Relaxed structures: amorphous Sb46Ge24Te30

A learned potential made each cell by melting and quenching, and DFT then relaxed it at 0 K.

A cell of the glass, with its volume free (24 Ge, 46 Sb and 30 Te atoms), relaxed in r2SCAN+rVV10:
100
Lattice="14.6471 0 0 0 14.6471 0 0 0 14.6471" pbc="T T T"
Sb 13.505 0.515 0.226
Te 13.763 7.828 0.2
Sb 1.375 5.253 0.494
Te 6.222 0.069 0.671
Te 6.741 5.1 0.995
Te 5.91 11.032 1.099
Ge 6.248 8.421 1.272
Sb 0.09 12.743 1.327
Sb 11.508 4.987 1.39
Ge 8.719 8.381 1.472
Sb 3.793 3.44 1.576
Sb 9.46 2.898 1.671
Ge 9.152 10.83 1.884
Sb 2.833 9.959 2.028
Sb 10.775 0.328 2.071
Sb 14.196 2.427 2.271
Te 11.861 10.584 2.293
Sb 2.144 1.236 2.57
Ge 11.823 7.769 2.97
Te 0.827 8.53 3.427
Te 5.881 2.375 3.505
Sb 4.999 8.387 3.679
Te 8.527 14.146 3.683
Sb 5.008 13.402 3.911
Sb 12.937 0.521 4.041
Sb 2.764 6.51 3.979
Te 9.361 8.124 4.053
Te 2.701 11.782 4.197
Sb 9.107 11.427 4.535
Te 10.264 3.781 4.729
Te 14.439 4.889 4.808
Te 6.626 6.106 4.782
Sb 4.489 4.139 5.259
Ge 12.778 6.957 5.26
Ge 6.558 11.668 5.342
Te 2.298 1.814 5.385
Te 13.63 11.412 5.533
Sb 0.66 13.707 5.837
Sb 8.148 2.276 5.964
Sb 12.35 2.23 6.325
Sb 4.585 0.186 6.397
Sb 10.471 6.145 6.435
Ge 2.678 7.002 6.697
Sb 5.095 9.863 6.702
Sb 10.179 0.447 6.948
Sb 1.256 9.28 6.925
Sb 7.064 7.773 7.215
Sb 1.124 4.85 7.325
Ge 13.547 8.026 7.363
Te 11.168 9.158 7.507
Sb 2.949 12.729 7.536
Te 7.237 13.118 7.519
Sb 11.906 12.126 7.701
Ge 5.164 4.209 7.927
Te 13.754 0.004 8.043
Ge 4.767 6.71 8.12
Te 7.75 3.895 8.233
Sb 11.645 4.624 8.683
Ge 13.941 6.057 8.83
Te 1.682 2.009 8.986
Sb 5.827 11.294 9.175
Sb 14.042 11.679 9.629
Sb 9.562 1.144 9.673
Ge 4.025 2.925 9.717
Sb 2.205 9.848 9.659
Te 7.845 9.376 10.026
Sb 2.644 14.201 10.066
Te 5.268 0.651 10.229
Ge 4.155 8.025 10.179
Te 9.957 6.141 10.381
Te 9.926 13.028 10.392
Te 12.178 1.951 10.554
Te 12.742 9.427 10.815
Ge 0.435 6.181 11.085
Ge 2.905 6.227 11.258
Ge 0.48 8.628 11.346
Te 6.468 4.955 11.53
Ge 3.957 4.111 11.894
Ge 5.976 8.811 11.864
Ge 13.793 13.131 11.89
Sb 11.84 6.61 12.437
Sb 11.475 14.359 12.428
Te 3.333 11.794 12.562
Sb 0.855 0.443 12.663
Sb 0.434 4.025 12.738
Sb 7.362 13.581 12.986
Te 9.853 10.055 13.1
Ge 5.895 11.193 13.068
Sb 12.208 3.862 13.381
Te 9.217 2.485 13.458
Ge 6.76 3.391 13.596
Ge 13.96 11.539 13.742
Sb 4.467 1.895 13.842
Sb 3.123 7.069 13.795
Sb 1.203 9.615 13.79
Ge 5.809 7.028 13.884
Sb 9.56 6.396 14.406
Ge 12.202 9.955 14.368
Sb 9.696 12.539 14.433
Sb 2.514 13.673 14.63

A cell of the glass, with its volume free (24 Ge, 46 Sb and 30 Te atoms), relaxed in r2SCAN+rVV10:
100
Lattice="14.6559 0 0 0 14.6559 0 0 0 14.6559" pbc="T T T"
Te 13.027 1.954 0.031
Ge 5.964 12.815 0.124
Sb 2.302 12.547 0.162
Te 6.43 5.07 0.297
Te 2.265 5.765 0.382
Te 9.017 1.508 0.543
Sb 12.459 11.917 0.786
Sb 5.459 0.699 0.924
Sb 6.523 8.836 0.9
Sb 1.449 2.417 1.439
Sb 11.137 4.035 1.41
Sb 13.487 5.721 1.663
Ge 5.653 11.129 1.955
Te 14.338 9.771 2.284
Te 3.163 10.26 2.308
Ge 4.077 5.367 2.375
Sb 11.865 7.992 2.493
Sb 12.492 14.34 2.511
Te 9.337 6.207 2.646
Sb 10.289 10.962 2.768
Sb 0.751 14.566 2.897
Te 3.781 2.699 2.97
Te 8.667 13.285 2.989
Sb 6.18 7.221 3.735
Sb 11.158 2.326 3.789
Te 7.301 2.64 3.88
Te 4.888 14.476 4.057
Te 1.945 5.725 4.209
Sb 8.15 9.352 4.366
Sb 6.481 11.959 4.386
Ge 14.021 11.14 4.474
Sb 3.638 8.407 4.577
Sb 11.78 12.542 4.733
Te 13.53 3.474 4.801
Sb 9.176 4.462 4.964
Ge 0.374 1.401 5.062
Sb 1.57 12.453 5.23
Te 12.094 7.444 5.307
Ge 5.841 3.57 5.838
Ge 3.437 4.198 5.755
Ge 9.45 7.735 6.163
Ge 13.606 9.437 6.2
Sb 6.959 5.936 6.297
Ge 2.293 2.079 6.406
Te 4.733 10.246 6.433
Te 9.901 0.846 6.585
Sb 3.96 0.012 6.739
Te 14.222 13.986 6.662
Te 1.118 8.371 7.143
Sb 9.589 12.092 7.375
Te 6.804 12.865 7.523
Ge 2.34 10.803 7.554
Sb 10.4 3.434 7.763
Te 3.901 5.732 7.937
Ge 7.678 0.601 8.017
Sb 5.482 2.154 8.096
Te 12.334 10.529 8.2
Sb 1.185 5.341 8.449
Sb 9.586 9.348 8.387
Sb 13.337 2.2 8.592
Sb 1.532 2.47 8.942
Ge 8.407 6.06 9.013
Te 6.67 8.185 9.044
Te 12.235 6.106 9.262
Sb 0.327 12.981 9.344
Ge 9.301 12.585 10.006
Ge 9.224 2.831 10.101
Te 3.335 9.904 10.059
Ge 8.689 0.384 10.236
Sb 14.054 8.448 10.311
Sb 2.452 0.023 10.36
Te 7.036 4.215 10.446
Sb 12.806 14.647 10.366
Ge 12.956 3.921 10.633
Sb 4.983 12.443 10.636
Sb 10.15 7.28 10.902
Sb 1.536 6.581 11.025
Ge 1.043 10.492 11.344
Ge 7.443 11.479 11.279
Te 6.364 0.333 11.379
Te 11.3 11.69 11.463
Sb 7.413 8.837 11.721
Ge 10.836 3.392 11.823
Sb 0.292 0.572 12.247
Te 3.831 3.025 12.231
Sb 0.129 4.533 12.487
Sb 4.357 5.681 13.101
Sb 13.107 8.724 13.066
Sb 4.806 9.139 13.11
Ge 4.347 11.844 13.196
Sb 14.636 12.469 13.156
Ge 10.868 1.367 13.319
Sb 10.296 5.532 13.262
Sb 6.67 2.485 13.548
Te 1.309 8.84 13.536
Ge 8.036 12.161 13.601
Ge 12.923 6.118 13.702
Sb 10.505 13.306 13.659
Sb 2.94 0.756 14.174
Te 8.974 9.799 14.482

A cell of the glass, with its volume free (24 Ge, 46 Sb and 30 Te atoms), relaxed in r2SCAN+rVV10:
100
Lattice="14.6672 0 0 0 14.6672 0 0 0 14.6672" pbc="T T T"
Te 7.9 5.807 0.054
Ge 2.782 12.497 0.645
Ge 13.188 13.317 0.655
Sb 4.398 14.658 0.947
Sb 11.975 10.967 1.095
Sb 1.823 1.329 1.313
Te 5.117 3.284 1.316
Te 3.949 7.586 1.345
Sb 10.474 6.339 1.393
Sb 13.363 2.639 1.484
Sb 8.095 9.826 1.539
Ge 0.752 13.549 1.585
Ge 6.648 7.232 1.941
Sb 11.587 0.353 1.958
Sb 10.634 3.516 1.989
Sb 9.65 12.364 2.165
Ge 7.611 3.436 2.342
Sb 0.696 9.238 2.33
Sb 6.216 11.86 2.378
Sb 13.533 6.89 2.568
Te 0.832 4.86 2.793
Sb 3.465 11.154 2.882
Ge 13.405 10.815 3.39
Te 7.593 1.087 3.718
Sb 3.137 6.183 3.916
Ge 9.393 6.601 3.865
Sb 9.584 9.236 3.985
Sb 3.935 13.854 4.097
Sb 1.873 1.202 4.196
Sb 7.014 5.454 4.203
Sb 0.208 12.974 4.155
Ge 12.679 14.537 4.348
Ge 10.978 3.366 4.7
Sb 4.071 2.903 4.896
Te 1.58 8.329 5.088
Te 6.877 12.227 5.129
Te 5.59 8.206 5.309
Sb 13.263 6.888 5.459
Ge 9.033 2.097 5.618
Te 13.179 2.179 5.556
Ge 10.847 5.679 5.61
Sb 12.198 9.648 5.591
Ge 7.653 9.819 5.706
Sb 11.17 13.022 5.954
Sb 3.572 10.135 6.141
Te 2.362 4.529 6.506
Sb 5.474 1.1 6.803
Sb 7.379 3.859 6.764
Sb 3.693 13.441 6.904
Ge 9.733 0.271 7.189
Te 0.088 10.987 7.176
Sb 4.537 6.047 7.804
Te 1.684 0.51 7.886
Sb 9.478 5.44 7.911
Te 8.703 9.529 8.043
Sb 13.145 13.278 8.099
Ge 7.401 7.221 8.23
Te 7.765 13.611 8.345
Sb 3.116 8.701 8.643
Sb 12.803 4.337 8.718
Te 14.593 6.54 8.677
Ge 12.156 9.24 8.722
Te 11.21 1.176 9.197
Sb 4.206 1.601 9.353
Ge 0.973 10.195 9.594
Te 11.293 11.651 9.575
Sb 3.453 4.401 9.86
Sb 4.325 12.696 10.02
Te 14.571 2.608 10.148
Sb 5.261 9.989 10.135
Te 7.024 2.659 10.174
Ge 7.61 0.187 10.643
Ge 11.211 7.87 10.589
Sb 11.136 5.214 10.937
Te 7.36 6.684 10.9
Sb 14.03 8.311 10.856
Ge 0.877 4.919 11.188
Sb 1.691 12.64 11.158
Ge 9.964 0.242 11.346
Te 8.057 11.067 11.475
Sb 2.618 7.505 11.881
Ge 5.88 13.608 11.99
Te 1.984 0.717 12.334
Sb 4.63 5.362 12.305
Sb 10.731 12.554 12.455
Te 13.32 13.88 12.788
Sb 4.423 9.515 12.884
Te 13.182 5.395 12.985
Sb 8.007 8.573 12.959
Ge 4.519 0.641 13.074
Te 10.282 2.201 13.081
Te 10.839 8.611 13.077
Sb 13.137 2.436 13.219
Ge 2.303 11.135 13.321
Te 6.143 2.716 13.353
Te 2.285 4.034 13.552
Ge 6.762 11.975 13.694
Te 0.03 9.895 13.917
Sb 1.627 6.684 14.451
Te 8.707 13.726 14.52

A cell of the glass, with its volume free (24 Ge, 46 Sb and 30 Te atoms), relaxed in r2SCAN+rVV10:
100
Lattice="14.578 0 0 0 14.578 0 0 0 14.578" pbc="T T T"
Sb 4.742 5.269 0.258
Sb 8.278 9.982 0.337
Sb 5.87 13.849 0.291
Sb 4.198 2.371 0.392
Sb 13.981 11.631 0.783
Te 1.442 2.219 0.999
Te 10.221 12.874 1.065
Sb 10.483 3.121 1.312
Sb 4.289 11.445 1.338
Te 7.178 4.526 1.591
Sb 10.212 7.394 1.571
Sb 2.397 8.32 1.62
Te 14.02 8.053 1.829
Ge 14.462 5.415 2.032
Te 12.811 1.565 2.104
Sb 2.597 5.576 2.532
Sb 7.683 13.529 2.574
Sb 6.906 10.654 2.756
Te 5.24 7.96 2.889
Te 4.556 1.787 3.184
Te 8.988 1.611 3.362
Sb 10.513 5.099 3.412
Sb 7.988 6.639 3.376
Te 11.203 9.596 3.594
Sb 11.494 14.063 3.556
Sb 13.738 12.1 3.672
Ge 3.291 11.956 3.761
Ge 6.703 3.185 3.971
Sb 13.297 4.298 4.203
Te 1.447 13.892 4.306
Te 1.91 9.747 4.376
Ge 8.936 10.408 4.53
Sb 1.215 3.204 5.307
Ge 6.757 13.718 5.298
Te 13.754 6.857 5.397
Sb 1.947 6.066 5.457
Sb 4.627 8.055 5.621
Te 5.205 5.244 5.771
Te 4.948 11.81 5.811
Te 12.907 0.73 5.954
Sb 9.231 12.681 5.99
Te 7.985 8.719 6.373
Sb 12.286 10.912 6.661
Te 10.327 6.875 6.788
Sb 10.394 1.998 6.976
Ge 1.788 10.56 7.012
Sb 6.468 1.182 7.105
Sb 3.633 1.693 7.076
Sb 1.503 13.25 7.189
Sb 12.05 4.346 7.38
Ge 13.431 13.224 7.525
Ge 0.091 3.468 7.759
Te 14.243 9.192 7.761
Te 8.084 3.937 8.127
Sb 8.28 11.205 8.26
Sb 4.345 4.225 8.417
Te 3.777 9.648 8.684
Sb 1.67 5.482 8.775
Ge 9.194 6.17 9.095
Te 10.812 10.201 9.213
Ge 10.858 1.074 9.446
Ge 0.221 1.585 9.418
Sb 6.746 7.442 9.364
Ge 2.627 0.89 9.487
Sb 4.885 12.182 9.614
Ge 12.999 14.448 9.626
Sb 8.959 13.766 9.748
Ge 11.212 4.839 9.867
Sb 6.497 0.539 9.955
Ge 0.525 11.686 9.957
Ge 2.562 13.187 10.534
Te 12.948 6.631 10.598
Sb 7.63 3.097 10.912
Ge 1.685 4.253 11.215
Sb 3.086 7.89 11.182
Te 3.745 2.577 11.329
Sb 7.818 9.203 11.321
Te 5.598 5.806 11.359
Sb 10.507 2.807 11.456
Te 0.637 9.471 11.469
Ge 13.43 12.819 11.462
Ge 10.444 7.691 11.572
Ge 11.285 11.54 11.55
Sb 14.143 2.77 11.713
Ge 5.786 10.925 11.83
Ge 9.327 12.972 12.239
Sb 2.943 14.059 13.033
Te 1.981 5.985 13.193
Te 11.477 9.568 13.323
Ge 0.732 0.962 13.364
Te 9.543 5.967 13.435
Sb 4.335 9.343 13.409
Ge 7.298 12.039 13.423
Sb 13.804 7.388 13.459
Sb 6.806 7.704 13.613
Sb 10.157 0.497 13.717
Te 7.516 1.558 13.728
Sb 13.207 13.999 13.918
Sb 2.039 11.507 14.107
Te 13.039 4.734 14.486

A cell of the glass, with its volume free (24 Ge, 46 Sb and 30 Te atoms), relaxed in r2SCAN+rVV10:
100
Lattice="14.6558 0 0 0 14.6558 0 0 0 14.6558" pbc="T T T"
Sb 2.903 8.996 0.091
Te 7.36 14.427 0.528
Ge 4.794 3.073 0.682
Sb 1.032 5.239 0.687
Sb 11.626 8.731 0.9
Te 0.327 9.391 1.24
Ge 5.792 6.693 1.325
Te 4.131 11.313 1.292
Sb 7.786 8.354 1.495
Te 9.371 11.818 1.476
Te 14.612 13.704 1.515
Ge 0.6 2.783 1.633
Sb 9.042 4.276 1.609
Ge 6.394 4.441 1.991
Sb 3.054 1.791 2.341
Sb 12.816 6.059 2.58
Sb 3.88 7.939 2.655
Sb 5.682 14.131 2.778
Ge 2.364 5.78 2.939
Sb 9.322 1.702 3.043
Ge 11.265 13.336 3.141
Sb 10.223 9.557 3.313
Sb 13.132 3.215 3.353
Ge 7.638 12.341 3.416
Te 12.662 10.997 3.671
Ge 6.931 1.411 4.253
Te 6.575 10.127 4.315
Sb 0.339 6.696 4.449
Sb 3.241 3.69 4.491
Sb 6.085 3.937 4.548
Sb 8.908 5.776 4.905
Te 11.419 7.149 4.864
Te 1.904 10.287 5.045
Te 1.889 14.557 4.982
Te 9.384 13.122 5.207
Te 10.107 3.273 5.336
Te 12.569 0.549 5.506
Sb 0.085 4.043 5.623
Sb 3.704 12.45 5.615
Sb 14.328 12.943 5.716
Te 5.214 7.417 5.96
Sb 6.778 0.212 6.657
Ge 7.947 10.739 6.67
Sb 2.727 6.475 6.897
Ge 1.804 8.974 7.333
Sb 4.381 1.793 7.403
Te 12.612 4.477 7.47
Te 9.581 8.752 7.48
Ge 8.185 6.364 7.64
Sb 5.538 9.606 7.781
Ge 11.331 0.26 7.882
Te 13.888 8.694 7.937
Te 11.631 12.234 7.965
Sb 8.907 1.612 8.074
Ge 2.947 12.655 8.217
Ge 0.587 13.413 8.203
Sb 5.902 4.11 8.309
Te 0.561 1.382 8.515
Te 9.755 4.799 9.353
Sb 3.023 10.241 9.393
Te 7.828 12.335 9.416
Sb 14.156 5.909 9.476
Sb 4.032 6.051 9.473
Sb 4.458 14.499 9.646
Ge 13.648 12.303 9.692
Sb 12.654 1.613 9.897
Te 6.461 7.753 9.861
Ge 0.11 10.083 10.188
Sb 10.172 10.991 10.383
Sb 11.507 6.704 10.522
Sb 8.703 0.245 10.649
Ge 5.822 3.469 10.887
Sb 3.054 3.514 11.092
Sb 2.122 0.691 11.169
Ge 6.257 1.093 11.373
Te 5.506 12.151 11.745
Sb 13.106 13.982 11.662
Te 14.324 3.706 11.761
Te 1.415 7.363 12.005
Te 12.834 9.402 12.016
Sb 7.339 5.374 12.148
Sb 10.545 2.718 12.237
Te 8.77 9.122 12.214
Sb 4.785 8.685 12.352
Sb 10.525 12.969 12.477
Te 1.395 11.604 12.602
Sb 12.147 5.15 12.929
Ge 5.333 6.395 13.59
Ge 3.697 12.429 13.595
Sb 3.334 4.651 13.722
Ge 14.055 7.55 13.722
Ge 5.797 1.35 13.829
Sb 8.182 3.17 13.791
Te 3.22 0.303 13.926
Ge 11.932 11.044 13.944
Sb 6.735 10.182 13.993
Sb 9.59 7.168 14.239
Sb 14.389 1.185 14.259
Te 11.558 1.432 14.609
Ge 14.302 11.649 14.582
